Relaxed point defects in Ba3Ga2N4 (Pnna)

Each is one defect in a periodic cell, named by the atoms that it adds and removes. Nearby atoms may have rearranged, and its site needn't be the most stable one. Unless it was free, the lattice is the bulk crystal's, which may come from another functional.

Ba in place of one N atom (Ba25Ga16N31, charge +2, atomic moments summing to 0.5 μB), relaxed in r2SCAN:
72
Lattice="-6.2092 0 -10.0635 -6.2092 0 10.0635 -6.2092 10.4907 0" pbc="T T T"
Ba -9.993 6.738 -9.163
N -7.142 1.549 -8.903
N -9.043 4.298 -8.414
Ga -8.284 2.644 -7.612
Ga -7.662 5.268 -7.309
N -12.608 9.539 -6.781
N -7.008 3.659 -6.393
N -8.367 6.758 -6.236
Ba -5.553 1.525 -5.962
Ba -10.721 5.197 -5.98
Ba -10.069 8.821 -5.959
Ba -8.625 1.604 -4.256
Ba -13.292 8.574 -4.317
Ba -7.591 5.074 -4.061
N -10.143 3.697 -3.79
N -11.458 6.776 -3.849
N -9.424 9.481 -3.318
Ga -10.769 5.276 -2.813
Ga -5.08 2.821 -2.694
Ga -4.728 -0.001 -2.566
Ga -10.382 7.912 -2.592
Ga -11.306 2.649 -2.508
Ga -10.943 0.086 -2.431
N -12.071 4.236 -1.651
N -9.488 6.365 -1.727
N -5.89 4.345 -1.546
N -11.81 9.024 -1.517
N -9.936 1.508 -1.436
N -4.182 1.505 -1.367
Ba -7.036 1.359 -1.097
Ba -14.665 9.156 -1.126
Ba -7.816 10.393 -1.073
Ba -8.791 3.946 -0.863
Ba -6.868 6.951 -0.871
Ba -12.836 6.573 -0.835
Ba -10.886 10.363 0.848
Ba -10.913 0.098 0.883
Ba -11.707 3.601 1.028
Ba -5.438 3.7 1.03
Ba -9.931 6.846 0.981
N -8.424 8.939 1.24
N -6.971 1.567 1.427
N -14.83 8.917 1.466
N -9.138 4.292 1.754
N -12.457 6.318 1.821
N -6.31 6.288 1.755
Ga -1.589 0.029 2.221
Ga -7.826 0.023 2.284
Ga -8.282 2.671 2.52
Ga -7.202 7.901 2.492
Ga -13.458 7.876 2.558
Ga -7.705 5.281 2.768
N -9.261 1.089 3.206
N -3.009 1.06 3.2
N -12.621 9.521 3.278
N -7.079 3.711 3.761
N -8.392 6.821 3.768
Ba -10.074 8.899 3.961
Ba -5.54 1.589 4.139
Ba -10.722 5.201 4.169
Ba -8.618 1.62 5.813
Ba -13.203 8.745 5.786
Ba -7.573 5.108 6.01
N -11.622 6.694 6.336
N -9.895 3.86 6.499
N -9.712 9.544 6.458
N -6.185 1.155 6.859
Ga -10.513 7.929 7.294
Ga -10.688 5.366 7.483
N -9.284 6.608 8.236
N -11.508 9.017 8.699
Ba -8.542 3.378 9.188

Ba in place of one N atom (Ba25Ga16N31, charge +4, atomic moments summing to 0.5 μB), loosely relaxed in r2SCAN:
72
Lattice="-6.2092 0 -10.0635 -6.2092 0 10.0635 -6.2092 10.4907 0" pbc="T T T"
Ba -10.019 6.795 -9.124
N -7.055 1.562 -8.797
N -9.138 4.271 -8.323
Ga -8.229 2.663 -7.572
Ga -7.696 5.216 -7.357
N -12.765 9.451 -6.597
N -6.926 3.707 -6.352
N -8.313 6.752 -6.254
Ba -10.874 5.176 -6.021
Ba -5.703 1.334 -5.86
Ba -10.086 8.683 -5.816
Ba -8.639 1.672 -4.083
Ba -7.9 5.12 -4.079
Ba -13.07 8.882 -3.903
N -10.207 3.71 -3.751
N -11.434 6.836 -3.829
N -9.49 9.574 -3.295
N -6.122 1.086 -3.196
N -15.658 9.522 -3.209
Ga -10.867 5.293 -2.754
Ga -11.442 2.667 -2.533
Ga -5.197 2.675 -2.455
Ga -10.295 7.903 -2.498
Ga -10.901 0.073 -2.276
Ga -4.678 0.066 -2.248
N -12.298 4.294 -1.782
N -9.427 6.273 -1.76
N -6.054 4.338 -1.704
N -11.561 8.958 -1.315
N -10.265 1.585 -1.243
N -4.057 1.592 -1.174
Ba -8.605 3.67 -0.992
Ba -1.599 0.092 -0.895
Ba -7.741 0.125 -0.837
Ba -13.075 6.866 -0.849
Ba -6.956 6.899 -0.716
Ba -11.66 3.544 0.747
Ba -5.451 3.525 0.836
Ba -10.004 6.864 0.881
Ba -17.109 10.445 0.989
Ba -10.891 10.378 0.989
N -8.373 8.954 1.245
N -6.911 1.425 1.449
N -14.764 9.011 1.355
N -8.959 4.182 1.523
N -12.553 6.325 1.732
N -6.292 6.323 1.887
Ga -1.545 0.032 2.241
Ga -8.154 2.585 2.397
Ga -13.599 7.913 2.417
Ga -14.006 10.481 2.464
Ga -7.304 7.868 2.568
Ga -7.744 5.263 2.669
N -9.255 1.136 3.276
N -2.91 1.107 3.289
N -12.562 9.337 3.429
N -8.793 6.711 3.599
N -7.213 3.733 3.805
Ba -10.31 4.078 3.889
Ba -5.515 1.698 4.156
Ba -11.67 6.853 4.242
Ba -9.67 9.239 4.186
Ba -8.623 1.653 5.92
Ba -7.736 5.381 5.962
Ba -13.21 9.047 6.167
N -10.066 3.775 6.515
N -6.093 1.024 6.753
Ga -10.849 5.293 7.417
Ga -10.169 8.038 7.822
N -9.45 6.351 8.311
N -11.616 8.953 8.718
Ba -8.587 3.629 9.177

Ba in place of one N atom (Ba25Ga16N31, charge -2, atomic moments summing to 0.5 μB), loosely relaxed in r2SCAN:
72
Lattice="-6.2092 0 -10.0635 -6.2092 0 10.0635 -6.2092 10.4907 0" pbc="T T T"
N -6.953 1.536 -8.823
Ba -9.983 6.752 -8.691
N -9.065 4.245 -8.346
Ga -8.237 2.616 -7.651
Ga -7.657 5.239 -7.283
N -12.489 9.457 -6.823
N -7.058 3.65 -6.328
N -8.316 6.774 -6.233
Ba -5.53 1.533 -6.005
Ba -10.869 5.128 -5.942
Ba -9.933 8.824 -5.897
Ba -8.552 1.709 -4.288
Ba -13.053 8.776 -4.218
Ba -7.899 5.176 -4.051
N -11.317 6.795 -3.902
N -10.33 3.699 -3.745
N -6.028 0.899 -3.378
N -9.421 9.464 -3.319
Ga -10.874 5.297 -2.699
Ga -5.039 5.169 -2.604
Ga -5.248 2.525 -2.528
Ga -11.486 2.677 -2.466
Ga -10.273 7.843 -2.538
Ga -10.863 10.417 -2.337
N -6.357 3.924 -1.745
N -12.283 4.359 -1.668
N -9.404 6.229 -1.741
N -10.256 1.487 -1.388
N -4.05 1.499 -1.28
N -11.492 8.875 -1.289
Ba -7.795 0.068 -1.054
Ga -16.377 8.244 -1.117
Ba -1.533 0.086 -1.044
Ba -8.747 3.584 -0.848
Ba -6.865 6.923 -0.777
Ba -13.318 7.02 -0.76
Ba -4.735 0.085 0.834
Ba -5.555 3.653 0.831
Ba -10.002 6.868 0.8
Ba -10.772 0.029 0.894
Ba -11.757 3.659 0.859
N -7.145 1.547 1.204
N -8.306 8.887 1.202
N -14.465 8.89 1.351
N -9.195 4.26 1.77
N -6.357 6.188 1.794
N -12.457 6.263 1.801
Ga -7.665 10.474 2.174
Ga -7.746 0.002 2.292
Ga -8.302 2.609 2.476
Ga -7.171 7.83 2.533
Ga -13.305 7.879 2.606
Ga -7.774 5.239 2.781
N -2.942 1.043 3.067
N -9.228 0.998 3.197
N -12.587 9.587 3.393
Ba -9.985 9.048 3.631
N -7.073 3.639 3.698
N -8.352 6.783 3.865
Ba -10.834 5.036 4.054
Ba -5.487 1.526 4.294
Ba -8.771 1.561 5.844
Ba -13.092 8.704 5.875
Ba -7.577 4.861 6.023
N -9.928 10.065 5.969
Ba -9.809 7.43 6.27
N -10.169 3.733 6.508
N -6.386 1.265 6.844
Ga -4.799 0.083 7.46
N -11.849 8.977 8.226
N -10.08 6.134 8.815
Ba -8.727 3.713 9.138

Ga in place of one N atom (Ba24Ga17N31, charge +2), loosely relaxed in r2SCAN:
72
Lattice="-6.2092 0 -10.0635 -6.2092 0 10.0635 -6.2092 10.4907 0" pbc="T T T"
Ba -9.979 6.773 -9.068
N -7.107 1.552 -8.806
N -9.146 4.254 -8.361
Ga -8.293 2.629 -7.57
Ga -7.721 5.227 -7.337
N -12.571 9.486 -6.763
N -7.106 3.676 -6.296
N -8.433 6.778 -6.343
Ba -5.555 1.526 -5.968
Ba -10.911 5.199 -5.958
Ba -10.038 8.8 -5.893
Ba -8.563 1.712 -4.209
Ba -7.925 5.249 -4.114
Ba -13.073 8.863 -4.131
N -11.473 6.789 -3.802
N -10.202 3.703 -3.713
N -6.012 0.937 -3.346
N -9.423 9.445 -3.308
N -15.424 9.748 -3.084
Ga -10.912 5.255 -2.716
Ga -11.485 2.672 -2.571
Ga -5.196 2.485 -2.476
Ga -4.854 5.022 -2.516
Ga -10.311 7.831 -2.507
Ga -10.892 0.134 -2.363
Ga -10.811 10.426 -2.329
N -12.4 4.273 -1.816
N -9.487 6.213 -1.685
N -6.166 4.013 -1.586
N -3.981 1.463 -1.256
N -11.535 8.91 -1.302
N -10.445 1.599 -1.176
Ba -1.514 0.059 -0.972
Ba -7.6 0.156 -0.96
Ba -8.704 3.615 -0.88
Ba -13.111 6.922 -0.81
Ba -6.988 6.895 -0.767
Ba -11.743 3.537 0.743
Ba -5.528 3.577 0.937
Ba -10.029 6.881 0.925
Ba -17.039 10.409 0.932
Ba -10.836 10.431 0.943
N -14.609 8.91 1.228
N -8.35 8.937 1.212
N -7.082 1.547 1.349
N -9.195 4.224 1.714
N -12.512 6.234 1.757
N -6.315 6.227 1.786
Ga -1.539 0.002 2.26
Ga -13.976 10.459 2.293
Ga -8.336 2.596 2.505
Ga -13.397 7.851 2.529
Ga -7.216 7.864 2.522
Ga -7.779 5.236 2.729
N -9.232 0.962 3.26
N -2.953 1.02 3.273
N -12.539 9.485 3.282
N -8.486 6.804 3.689
N -7.242 3.693 3.832
Ba -10.787 4.943 3.887
Ba -5.516 1.663 4.075
Ba -9.916 8.977 4.109
Ba -8.634 1.72 5.833
Ba -13.21 9.079 5.865
Ba -7.826 5.324 5.998
Ga -11.159 6.942 6.262
N -10.179 3.693 6.478
N -6.072 1.039 6.639
Ga -9.937 8.236 7.889
N -9.615 6.37 8.196
N -11.616 8.926 8.512
Ba -8.634 3.545 9.188

Ga in place of one N atom (Ba24Ga17N31, charge +4), loosely relaxed in r2SCAN:
72
Lattice="-6.2092 0 -10.0635 -6.2092 0 10.0635 -6.2092 10.4907 0" pbc="T T T"
Ba -10.001 6.821 -8.998
N -7.192 1.597 -8.904
N -9.222 4.303 -8.317
Ga -8.352 2.681 -7.576
Ga -7.752 5.266 -7.298
N -12.623 9.589 -6.736
N -7.158 3.67 -6.304
N -8.404 6.812 -6.262
Ba -5.607 1.536 -5.892
Ba -10.826 5.247 -5.906
Ba -10.033 8.87 -5.934
Ba -8.642 1.606 -4.234
Ba -13.141 8.746 -4.164
Ba -7.8 5.166 -4.065
N -10.159 3.692 -3.736
N -11.527 6.739 -3.686
N -9.447 9.482 -3.366
N -6.132 1.028 -3.277
Ga -10.795 5.229 -2.658
Ga -11.345 2.566 -2.541
Ga -5.216 2.618 -2.501
Ga -10.304 7.855 -2.537
Ga -10.893 10.474 -2.378
N -12.159 4.153 -1.662
N -6.065 4.351 -1.742
N -9.367 6.257 -1.735
N -10.074 1.372 -1.507
N -4.01 1.535 -1.331
N -11.487 8.942 -1.299
Ba -7.719 0.042 -0.956
Ba -7.861 10.388 -1.001
Ba -8.624 3.549 -0.867
Ba -13.082 6.882 -0.851
Ba -6.977 6.822 -0.669
Ba -4.721 0.154 0.8
Ba -10.078 6.886 0.835
Ba -10.877 0.044 0.906
Ba -11.746 3.638 0.879
Ba -5.593 3.7 0.953
N -7.161 1.603 1.228
N -14.695 8.945 1.256
N -8.48 8.939 1.361
N -9.149 4.374 1.738
N -12.565 6.268 1.758
N -6.42 6.355 2.016
Ga -1.575 0.091 2.229
Ga -7.858 0.051 2.259
Ga -8.346 2.683 2.48
Ga -13.461 7.896 2.518
Ga -7.219 8.001 2.571
Ga -7.831 5.329 2.902
N -9.302 1.09 3.188
N -3.04 1.086 3.199
N -12.737 9.567 3.346
Ba -10.123 9.191 3.686
N -7.177 3.721 3.778
Ba -10.851 4.819 3.948
Ba -5.603 1.694 4.121
N -8.593 6.835 4.206
Ga -9.868 7.124 5.702
Ba -8.684 1.567 5.848
Ba -13.131 8.737 5.858
Ba -7.54 4.909 6.145
N -10.157 3.705 6.4
N -9.663 9.014 6.542
N -6.11 0.967 6.691
Ga -10.769 5.187 7.423
Ga -10.975 10.428 7.627
Ga -10.197 7.968 8.095
N -9.455 6.272 8.392
N -11.639 8.926 8.766
Ba -8.582 3.49 9.303

Ga in place of one N atom (Ba24Ga17N31, charge +6), loosely relaxed in r2SCAN:
72
Lattice="-6.2092 0 -10.0635 -6.2092 0 10.0635 -6.2092 10.4907 0" pbc="T T T"
Ba -9.952 6.758 -9.159
N -7.282 1.577 -8.969
N -9.158 4.34 -8.374
Ga -8.37 2.682 -7.568
Ga -7.698 5.289 -7.34
N -12.55 9.641 -6.871
N -7.093 3.672 -6.411
N -8.237 6.791 -6.172
Ba -10.01 8.838 -6.099
Ba -10.746 5.27 -5.928
Ba -5.618 1.635 -5.823
Ba -12.872 8.883 -4.301
Ba -8.773 1.449 -4.151
Ba -7.737 4.943 -4.077
N -10.137 3.72 -3.716
N -11.574 6.732 -3.681
N -9.597 9.516 -3.478
N -6.251 1.023 -3.201
Ga -10.7 5.309 -2.661
Ga -4.556 5.001 -2.565
Ga -10.304 7.876 -2.606
Ga -11.312 2.75 -2.453
Ga -5.292 2.561 -2.429
Ga -10.98 10.474 -2.327
N -9.219 6.362 -1.873
N -12.042 4.325 -1.554
N -6.02 4.322 -1.595
N -10.174 1.452 -1.387
N -4.069 1.511 -1.305
N -11.407 8.899 -1.247
Ba -13.116 6.878 -0.984
Ba -8.14 10.194 -0.947
Ba -14.016 10.465 -0.949
Ba -8.582 3.516 -0.78
Ba -6.928 6.75 -0.702
Ba -10.093 6.887 0.691
Ba -4.83 0.111 0.897
Ba -10.903 0.12 1.017
Ba -11.715 3.631 0.952
Ba -5.512 3.612 1.033
N -7.24 1.581 1.183
N -14.752 8.922 1.315
N -8.511 8.898 1.401
N -12.54 6.315 1.695
N -9.132 4.42 1.803
N -6.332 6.382 2.02
Ga -1.625 0.116 2.236
Ga -7.877 0.058 2.278
Ga -7.052 8.086 2.363
Ga -8.326 2.694 2.501
Ga -13.423 7.903 2.499
Ga -7.748 5.338 2.908
N -9.302 1.112 3.206
N -3.062 1.062 3.23
N -12.717 9.572 3.349
N -7.004 3.707 3.663
Ba -10.08 9.012 3.72
Ba -10.833 5.043 3.915
Ba -5.609 1.599 4.2
N -8.585 6.621 4.338
Ba -13.314 8.628 5.813
Ba -8.808 1.508 5.867
Ga -9.151 7.125 5.985
Ba -7.361 4.629 6.098
N -10.355 3.665 6.28
N -9.383 8.984 6.42
N -6.305 1.285 6.83
N -9.606 6.473 7.807
Ga -5.186 0.252 7.902
Ga -10.329 8.276 7.879
N -11.816 9.016 8.642
Ba -8.438 3.259 9.343

Ga in place of one N atom (Ba24Ga17N31, charge -2), relaxed in r2SCAN:
72
Lattice="-6.2092 0 -10.0635 -6.2092 0 10.0635 -6.2092 10.4907 0" pbc="T T T"
Ba -9.953 6.764 -9.361
N -7.1 1.539 -8.778
N -9.1 4.334 -8.38
Ga -8.334 2.657 -7.638
Ga -7.694 5.275 -7.283
N -12.675 9.513 -6.707
N -7.139 3.67 -6.344
N -8.354 6.771 -6.168
Ba -5.612 1.593 -6.092
Ba -10.716 5.308 -5.96
Ba -10.097 8.849 -5.845
Ba -9.056 1.622 -4.448
Ba -13.388 8.693 -4.199
Ba -7.475 4.975 -3.967
N -10.43 3.73 -3.838
N -11.457 6.857 -3.693
N -9.321 9.415 -3.301
Ga -6.455 1.158 -3.137
Ga -10.739 5.277 -2.712
Ga -10.127 7.806 -2.539
Ga -11.472 2.724 -2.434
Ga -4.97 2.832 -2.319
Ga -10.861 10.354 -2.273
N -9.173 6.126 -1.883
N -12.149 4.39 -1.592
N -3.774 1.494 -1.31
N -10.309 1.572 -1.27
N -5.486 4.531 -1.337
N -11.031 8.762 -1.045
Ba -14.503 10.225 -0.979
Ba -7.973 10.272 -0.983
Ba -8.409 3.36 -0.89
Ba -6.809 6.831 -0.855
Ba -12.943 6.905 -0.857
Ba -9.929 6.85 0.745
Ba -4.889 0.078 0.838
Ba -11.655 3.635 0.934
Ba -17.303 10.418 0.965
Ba -5.434 3.564 1.068
N -7.285 1.491 1.16
N -8.443 8.888 1.343
N -14.771 8.844 1.385
N -9.134 4.25 1.658
N -12.46 6.299 1.841
N -6.262 6.285 1.816
Ga -1.681 0.014 2.264
Ga -14.11 10.465 2.264
Ga -8.363 2.601 2.447
Ga -13.477 7.859 2.568
Ga -7.232 7.864 2.557
Ga -7.726 5.24 2.701
N -3.204 1.071 3.019
N -9.258 1.005 3.264
N -12.658 9.527 3.274
N -7.096 3.656 3.645
N -8.428 6.739 3.772
Ba -10.135 8.827 3.905
Ba -5.773 1.549 4.207
Ba -10.677 5.184 4.161
Ba -13.155 8.711 5.82
Ba -8.823 1.567 5.951
Ba -7.464 5.07 5.988
N -11.529 6.735 6.32
N -9.875 9.673 6.447
N -9.831 3.889 6.542
N -6.339 1.211 6.9
Ga -10.521 5.451 7.431
Ga -10.402 8.035 7.376
Ga -4.917 0.123 7.702
N -9.121 6.73 8.096
N -11.533 8.996 8.745
Ba -8.459 3.484 9.221

Ga in place of one N atom (Ba24Ga17N31, charge +3, atomic moments summing to 0.5 μB), loosely relaxed in r2SCAN:
72
Lattice="-6.2092 0 -10.0635 -6.2092 0 10.0635 -6.2092 10.4907 0" pbc="T T T"
N -7.184 1.61 -8.864
Ba -10.051 6.867 -8.895
N -9.255 4.284 -8.25
Ga -8.351 2.674 -7.535
Ga -7.768 5.269 -7.292
N -12.566 9.554 -6.799
N -7.13 3.688 -6.298
N -8.355 6.827 -6.236
Ba -5.585 1.559 -5.937
Ba -10.873 5.274 -5.922
Ba -9.982 8.891 -5.93
Ba -8.615 1.645 -4.192
Ba -13.046 8.799 -4.193
Ba -7.845 5.159 -4.049
N -10.229 3.695 -3.775
N -11.538 6.741 -3.674
N -6.082 0.994 -3.325
N -9.426 9.456 -3.332
Ga -10.831 5.218 -2.652
Ga -11.363 2.553 -2.546
Ga -5.223 2.614 -2.529
Ga -10.308 7.841 -2.508
Ga -10.875 10.468 -2.356
N -6.143 4.278 -1.808
N -12.201 4.136 -1.669
N -9.409 6.226 -1.708
N -10.072 1.386 -1.514
N -4.024 1.542 -1.319
N -11.497 8.936 -1.284
Ba -7.707 0.034 -0.972
Ba -7.824 10.439 -0.997
Ba -8.653 3.551 -0.851
Ba -13.168 6.888 -0.913
Ba -6.964 6.826 -0.722
Ba -4.694 0.139 0.832
Ba -10.863 0.056 0.904
Ba -11.768 3.661 0.892
Ba -5.593 3.711 0.905
Ba -10.096 6.917 0.85
N -7.173 1.609 1.227
N -14.68 8.97 1.262
N -8.496 8.978 1.327
N -12.611 6.263 1.707
N -9.207 4.333 1.752
N -6.456 6.331 1.894
Ga -1.561 0.077 2.244
Ga -7.832 0.055 2.27
Ga -8.356 2.677 2.492
Ga -13.448 7.902 2.498
Ga -7.274 7.969 2.558
Ga -7.846 5.324 2.832
N -9.265 1.072 3.235
N -2.993 1.066 3.269
N -12.69 9.56 3.323
N -7.148 3.734 3.727
Ba -10.117 9.185 3.757
N -8.569 6.907 3.933
Ba -10.856 4.915 3.98
Ba -5.574 1.696 4.112
Ga -9.551 7.103 5.753
Ba -8.677 1.532 5.883
Ba -13.09 8.745 5.853
Ba -7.512 4.818 6.12
N -10.153 3.697 6.39
N -9.588 9.043 6.614
N -6.092 0.959 6.67
Ga -10.815 5.199 7.4
Ga -10.936 10.417 7.61
Ga -10.252 7.902 8.079
N -9.703 6.2 8.689
N -11.652 8.955 8.741
Ba -8.637 3.544 9.325

Ga in place of one N atom (Ba24Ga17N31, charge +1, atomic moments summing to 0.5 μB), loosely relaxed in r2SCAN:
72
Lattice="-6.2092 0 -10.0635 -6.2092 0 10.0635 -6.2092 10.4907 0" pbc="T T T"
Ba -9.964 6.819 -9.126
N -7.102 1.553 -8.801
N -9.14 4.256 -8.378
Ga -8.294 2.634 -7.575
Ga -7.71 5.229 -7.355
N -12.574 9.498 -6.752
N -8.442 6.767 -6.359
N -7.1 3.672 -6.311
Ba -10.909 5.222 -5.988
Ba -5.579 1.497 -5.929
Ba -10.022 8.78 -5.869
Ba -8.595 1.69 -4.18
Ba -7.916 5.257 -4.139
Ba -13.117 8.843 -4.116
N -11.467 6.805 -3.819
N -10.222 3.712 -3.732
N -6.057 0.916 -3.315
N -9.443 9.455 -3.283
N -15.51 9.74 -3.109
Ga -10.911 5.272 -2.734
Ga -4.789 5 -2.641
Ga -5.199 2.467 -2.47
Ga -11.475 2.702 -2.544
Ga -10.32 7.835 -2.499
Ga -10.883 0.169 -2.258
Ga -10.853 10.415 -2.299
N -12.395 4.308 -1.804
N -9.476 6.224 -1.7
N -6.125 4.044 -1.648
N -11.568 8.885 -1.295
N -4.034 1.443 -1.203
N -10.382 1.678 -1.153
Ba -1.551 0.033 -0.936
Ba -7.681 0.116 -0.937
Ba -8.65 3.657 -0.912
Ba -13.145 6.906 -0.825
Ba -6.918 6.915 -0.836
Ba -11.724 3.542 0.732
Ba -5.512 3.57 0.89
Ba -10.002 6.858 0.926
Ba -10.891 10.398 0.958
Ba -17.044 10.463 0.985
N -8.386 8.946 1.246
N -14.594 8.931 1.265
N -7.049 1.532 1.364
N -9.116 4.241 1.662
N -12.507 6.247 1.745
N -6.282 6.259 1.74
Ga -1.554 0.013 2.27
Ga -13.972 10.469 2.331
Ga -8.296 2.609 2.489
Ga -13.395 7.856 2.546
Ga -7.197 7.877 2.505
Ga -7.731 5.257 2.699
N -9.225 1.006 3.273
N -2.964 1.032 3.277
N -12.551 9.491 3.332
N -8.417 6.804 3.689
N -7.2 3.71 3.802
Ba -10.73 4.764 3.885
Ba -5.51 1.679 4.109
Ba -9.921 8.934 4.099
Ba -8.618 1.649 5.849
Ba -13.166 9.132 5.926
Ba -7.855 5.322 5.977
Ga -11.247 6.859 6.06
N -10.119 3.569 6.476
N -6.07 1.067 6.72
Ga -10.156 8.196 7.759
N -9.659 6.353 8.177
N -11.568 9.054 8.775
Ba -8.641 3.533 9.164

Ga in place of one N atom (Ba24Ga17N31, charge +5, atomic moments summing to 0.5 μB), loosely relaxed in r2SCAN:
72
Lattice="-6.2092 0 -10.0635 -6.2092 0 10.0635 -6.2092 10.4907 0" pbc="T T T"
Ba -9.98 6.803 -9.015
N -7.251 1.616 -8.944
N -9.205 4.317 -8.361
Ga -8.374 2.685 -7.567
Ga -7.748 5.275 -7.332
N -12.59 9.635 -6.786
N -7.161 3.683 -6.338
N -8.386 6.811 -6.278
Ba -10.016 8.892 -5.984
Ba -5.588 1.606 -5.862
Ba -10.805 5.254 -5.907
Ba -8.673 1.568 -4.218
Ba -13.051 8.783 -4.219
Ba -7.804 5.102 -4.076
N -10.162 3.686 -3.732
N -11.548 6.722 -3.673
N -9.466 9.472 -3.399
N -6.158 0.997 -3.259
Ga -10.779 5.228 -2.654
Ga -10.291 7.841 -2.567
Ga -11.34 2.593 -2.511
Ga -5.237 2.569 -2.483
Ga -10.898 10.446 -2.372
N -9.328 6.259 -1.774
N -12.129 4.179 -1.622
N -6.021 4.332 -1.648
N -10.08 1.385 -1.491
N -4.009 1.51 -1.351
N -11.434 8.908 -1.271
Ba -7.716 0.045 -0.963
Ba -7.914 10.337 -1.004
Ba -13.089 6.883 -0.91
Ba -8.61 3.531 -0.839
Ba -6.982 6.776 -0.7
Ba -4.734 0.156 0.833
Ba -10.083 6.913 0.761
Ba -10.876 0.124 0.932
Ba -11.732 3.642 0.911
Ba -5.575 3.674 1.024
N -7.196 1.607 1.208
N -14.72 8.946 1.251
N -8.473 8.943 1.358
N -12.564 6.281 1.717
N -9.141 4.419 1.778
N -6.385 6.381 2.033
Ga -1.596 0.127 2.228
Ga -7.856 0.062 2.258
Ga -7.092 8.084 2.42
Ga -8.342 2.704 2.502
Ga -13.456 7.899 2.486
Ga -7.804 5.359 2.93
N -9.281 1.098 3.208
N -3.06 1.073 3.206
N -12.716 9.555 3.316
N -7.105 3.73 3.732
Ba -10.094 9.088 3.704
Ba -10.873 4.974 3.908
Ba -5.599 1.657 4.141
N -8.6 6.741 4.36
Ba -13.159 8.72 5.819
Ba -8.704 1.544 5.873
Ga -9.614 7.131 5.922
Ba -7.48 4.785 6.137
N -10.287 3.669 6.294
N -9.666 9.071 6.558
N -6.158 1.012 6.727
Ga -10.807 5.087 7.409
Ga -11.044 10.486 7.662
N -9.432 6.387 7.89
Ga -10.225 8.099 8.133
N -11.694 8.959 8.812
Ba -8.534 3.389 9.325

Ga in place of one N atom (Ba24Ga17N31, charge -1, atomic moments summing to 0.5 μB), relaxed in r2SCAN:
72
Lattice="-6.2092 0 -10.0635 -6.2092 0 10.0635 -6.2092 10.4907 0" pbc="T T T"
Ba -9.946 6.742 -9.359
N -7.094 1.531 -8.773
N -9.064 4.334 -8.393
Ga -8.322 2.658 -7.638
Ga -7.666 5.274 -7.275
N -12.732 9.531 -6.646
N -7.126 3.655 -6.331
N -8.348 6.759 -6.156
Ba -5.65 1.54 -6.008
Ba -10.694 5.269 -5.975
Ba -10.115 8.803 -5.865
Ba -9.043 1.63 -4.453
Ba -13.417 8.606 -4.159
Ba -7.479 5.019 -3.97
N -10.405 3.717 -3.817
N -11.442 6.831 -3.732
N -9.332 9.431 -3.318
Ga -6.474 1.22 -3.004
Ga -10.725 5.276 -2.709
Ga -10.16 7.811 -2.563
Ga -11.459 2.72 -2.418
Ga -4.912 2.901 -2.364
Ga -10.824 10.36 -2.33
N -9.183 6.169 -1.881
N -12.127 4.384 -1.574
N -5.45 4.548 -1.35
N -3.862 1.493 -1.304
N -10.31 1.552 -1.256
N -11.153 8.799 -1.131
Ba -14.541 10.144 -0.973
Ba -7.955 10.291 -0.986
Ba -8.432 3.347 -0.892
Ba -6.804 6.831 -0.833
Ba -12.942 6.865 -0.832
Ba -9.928 6.841 0.744
Ba -4.913 0.049 0.834
Ba -11.634 3.615 0.957
Ba -17.331 10.397 0.972
N -7.284 1.486 1.142
Ba -5.42 3.549 1.05
N -8.426 8.888 1.321
N -14.81 8.848 1.419
N -9.107 4.283 1.634
N -6.233 6.308 1.837
N -12.439 6.321 1.869
Ga -1.701 0.016 2.268
Ga -14.141 10.482 2.264
Ga -8.36 2.619 2.422
Ga -13.489 7.869 2.586
Ga -7.238 7.87 2.575
Ga -7.703 5.252 2.699
N -3.217 1.084 3.01
N -9.325 1.053 3.217
N -12.7 9.55 3.295
N -7.092 3.647 3.63
N -8.417 6.739 3.786
Ba -10.154 8.809 3.91
Ba -5.751 1.537 4.189
Ba -10.653 5.168 4.161
Ba -13.166 8.703 5.829
Ba -8.789 1.568 5.898
Ba -7.423 5.033 5.976
N -11.501 6.738 6.294
N -9.873 9.688 6.437
N -9.78 3.897 6.558
N -6.345 1.227 6.902
Ga -10.479 5.484 7.423
Ga -10.414 8.05 7.36
Ga -4.921 0.128 7.695
N -9.099 6.776 8.083
N -11.558 8.999 8.722
Ba -8.43 3.454 9.229
